Relaxed structures from a DFT study of interstitial F at the (101) twin boundary in C54 TiSi2

They can include metastable forms and reference structures, such as a clean host or a free molecule. Learned potentials proposed many of the starting structures, and made any amorphous part.

A bicrystal and its third vector (FSi112Ti56), relaxed in r2SCAN:
169
Lattice="8.228 4.885 0 -8.228 4.885 0 0 0 29.1013" pbc="T T T"
Si 2.458 2.666 0
Ti -3.069 2.873 0
Si -0.41 2.874 0
Si -6.57 5.111 0
Si 1.658 5.111 0
Si -3.704 5.316 0
Ti -1.045 5.315 0
Si 4.525 5.317 0
Ti 7.185 5.316 0
Si 2.457 7.554 0
Ti -3.069 7.757 0
Si -0.41 7.76 0
Ti 1.038 1.7 1.984
Ti -5.152 4.143 1.984
Si 0.29 4.14 2.041
Ti 3.077 4.143 1.982
Si -4.402 6.582 2.042
Ti 1.038 6.586 1.983
Si 3.825 6.583 2.041
Si 0.29 9.025 2.042
Si -1.758 1.708 2.07
Si -2.356 4.151 2.07
Si 5.872 4.151 2.069
Si -1.757 6.594 2.07
Si -0.308 0.543 4.137
Si -3.806 2.984 4.137
Ti -1.03 2.983 4.133
Si 1.759 2.956 4.102
Si 4.423 2.986 4.137
Si -5.872 5.398 4.103
Ti -3.084 5.426 4.134
Si -0.307 5.428 4.136
Si 2.356 5.398 4.103
Ti 5.144 5.425 4.133
Si 1.758 7.841 4.103
Ti -1.029 7.868 4.133
Si -2.364 1.819 6.209
Si 0.313 1.807 6.203
Si -4.426 4.248 6.204
Ti 1.03 4.248 6.182
Si 3.804 4.25 6.207
Si -1.749 4.263 6.21
Si 6.477 4.261 6.208
Ti -5.142 6.689 6.183
Si -2.362 6.706 6.209
Si 0.31 6.691 6.206
Ti 3.085 6.69 6.185
Ti 1.029 9.131 6.186
Ti -1.025 0.636 8.287
Ti -3.089 3.09 8.29
Si -0.312 3.087 8.273
Si 2.36 3.079 8.272
Ti 5.147 3.086 8.298
Si -6.478 5.516 8.275
Si -3.804 5.53 8.274
Ti -1.033 5.533 8.295
Si 1.748 5.524 8.273
Si 4.423 5.529 8.284
Si -0.308 7.967 8.285
Si 2.37 7.96 8.279
Si -1.77 1.918 10.33
Si 0.315 4.359 10.343
Si -4.428 6.786 10.335
Ti 1.035 1.91 10.354
Ti -5.153 4.357 10.371
Si -2.382 4.385 10.371
Ti 3.082 4.362 10.354
Si 5.875 4.37 10.374
Si -1.741 6.82 10.394
Ti 1.038 6.798 10.374
Si 3.809 6.809 10.373
Si 0.308 9.23 10.358
Si -0.27 0.74 12.417
Ti -1.039 3.138 12.373
Si 1.766 3.209 12.413
Si 4.375 3.192 12.362
Si 2.365 5.652 12.433
Si -3.795 3.212 12.484
Si -5.876 5.639 12.453
Si -0.28 5.621 12.452
Ti 5.185 5.631 12.49
Ti -3.065 5.654 12.492
Ti -1.056 8.084 12.548
Si 1.758 8.075 12.463
Si 0.337 2.053 14.551
Ti 3.017 2.058 14.55
Si -2.472 2.194 14.55
Si -1.215 4.135 14.55
Ti -7.214 4.473 14.55
Si -4.652 4.489 14.551
Ti 1.17 4.453 14.55
Si 3.733 4.517 14.55
Si 6.714 4.837 14.55
F -2.285 5.445 14.551
Si 0.399 6.879 14.551
Ti 3.076 6.91 14.55
Si -2.764 7.663 14.551
Si -3.793 3.211 16.617
Si -5.874 5.639 16.648
Si -0.28 5.62 16.65
Ti 5.185 5.631 16.611
Ti -3.065 5.654 16.609
Ti -1.055 8.084 16.553
Si 1.757 8.076 16.638
Si -0.271 0.74 16.683
Ti -1.038 3.138 16.728
Si 1.765 3.209 16.688
Si 4.375 3.192 16.739
Si 2.367 5.652 16.667
Ti 1.035 1.91 18.747
Ti -5.153 4.357 18.73
Si -2.382 4.384 18.73
Ti 3.082 4.363 18.747
Si 5.875 4.369 18.727
Si -1.74 6.819 18.707
Ti 1.039 6.798 18.727
Si 3.809 6.809 18.728
Si 0.308 9.231 18.743
Si -1.77 1.917 18.771
Si 0.316 4.359 18.757
Si -4.428 6.786 18.765
Ti -1.025 0.636 20.814
Ti -3.088 3.089 20.811
Si -0.312 3.087 20.828
Si 2.361 3.08 20.83
Ti 5.147 3.085 20.803
Si -6.478 5.516 20.826
Si -3.803 5.529 20.827
Ti -1.033 5.533 20.806
Si 1.748 5.525 20.828
Si 4.423 5.529 20.817
Si -0.308 7.967 20.816
Si 2.37 7.961 20.822
Si -2.365 1.819 22.892
Si 0.313 1.807 22.898
Si -4.426 4.248 22.897
Ti 1.03 4.248 22.919
Si 3.805 4.25 22.894
Si -1.749 4.263 22.891
Si 6.478 4.261 22.893
Ti -5.142 6.69 22.918
Si -2.363 6.705 22.892
Si 0.31 6.691 22.895
Ti 3.085 6.69 22.916
Ti 1.029 9.132 22.915
Si -0.309 0.542 24.964
Si -3.806 2.984 24.965
Ti -1.03 2.983 24.968
Si 1.759 2.956 25
Si 4.424 2.985 24.964
Si -5.871 5.399 24.999
Ti -3.084 5.425 24.967
Si -0.307 5.427 24.965
Si 2.356 5.399 24.999
Ti 5.144 5.425 24.968
Si 1.758 7.841 24.999
Ti -1.029 7.867 24.968
Si -1.756 1.708 27.031
Si -2.357 4.151 27.031
Si 5.871 4.151 27.032
Si -1.756 6.593 27.031
Ti 1.038 1.7 27.117
Ti -5.152 4.143 27.117
Si 0.291 4.141 27.061
Ti 3.077 4.143 27.119
Si -4.403 6.583 27.06
Ti 1.038 6.586 27.118
Si 3.825 6.583 27.061
Si 0.29 9.025 27.06

A bicrystal and its third vector (FSi56Ti28), relaxed in r2SCAN:
85
Lattice="8.228 0 0.0003 0 4.885 0 0.001 0.0001 29.18" pbc="T T T"
Si 1.654 0.215 0.002
Si 4.521 0.422 0.002
Ti 7.179 0.422 0.001
Si 2.45 2.656 0.002
Ti 5.156 2.863 0.002
Si 7.815 2.865 0.001
Ti 1.033 1.692 1.982
Si 3.822 1.688 2.04
Si 0.286 4.131 2.041
Ti 3.074 4.133 1.98
Si 6.465 1.7 2.07
Si 5.87 4.143 2.069
Si 2.35 0.507 4.099
Ti 5.14 0.532 4.13
Si 7.918 0.534 4.135
Si 1.757 2.949 4.099
Si 4.418 2.977 4.134
Ti 7.195 2.975 4.13
Si 0.307 1.801 6.199
Ti 3.081 1.798 6.18
Si 5.861 1.812 6.203
Ti 1.025 4.242 6.182
Si 3.799 4.242 6.199
Si 6.474 4.253 6.203
Si 1.745 0.635 8.27
Si 4.42 0.636 8.268
Ti 7.197 0.632 8.28
Si 2.36 3.077 8.27
Ti 5.138 3.08 8.284
Si 7.915 3.077 8.274
Si 3.796 1.908 10.341
Si 6.466 1.913 10.337
Si 0.309 4.348 10.346
Ti 1.035 1.906 10.371
Ti 3.073 4.358 10.363
Si 5.853 4.371 10.361
Si 7.956 0.729 12.439
Ti 7.18 3.149 12.401
Si 1.768 3.203 12.437
Si 4.412 3.208 12.367
Si 2.363 0.761 12.45
Ti 5.181 0.768 12.487
F 6.05 0.709 14.594
Si 0.339 2.031 14.592
Ti 3.004 2.032 14.591
Si 5.397 2.702 14.586
Si 7.056 4.212 14.592
Ti 1.169 4.453 14.592
Si 3.67 4.502 14.593
Si 7.957 0.729 16.745
Si 2.364 0.761 16.733
Ti 5.182 0.767 16.696
Si 1.769 3.203 16.747
Ti 7.182 3.149 16.783
Si 4.415 3.208 16.812
Ti 1.037 1.907 18.812
Si 3.798 1.909 18.841
Si 6.468 1.912 18.846
Si 0.311 4.348 18.837
Ti 3.075 4.359 18.819
Si 5.855 4.371 18.822
Si 1.747 0.636 20.913
Si 4.422 0.637 20.914
Ti 7.199 0.632 20.903
Si 2.362 3.078 20.913
Ti 5.139 3.08 20.899
Si 7.917 3.077 20.909
Si 0.309 1.801 22.984
Ti 3.083 1.798 23.003
Si 5.863 1.812 22.98
Ti 1.027 4.242 23.001
Si 3.801 4.242 22.983
Si 6.476 4.253 22.98
Si 7.92 0.534 25.048
Si 4.42 2.977 25.049
Si 2.352 0.507 25.084
Ti 5.142 0.532 25.053
Si 1.759 2.949 25.084
Ti 7.196 2.975 25.053
Si 3.824 1.688 27.143
Si 6.467 1.7 27.113
Si 0.288 4.131 27.142
Si 5.872 4.143 27.114
Ti 1.035 1.692 27.201
Ti 3.075 4.134 27.203
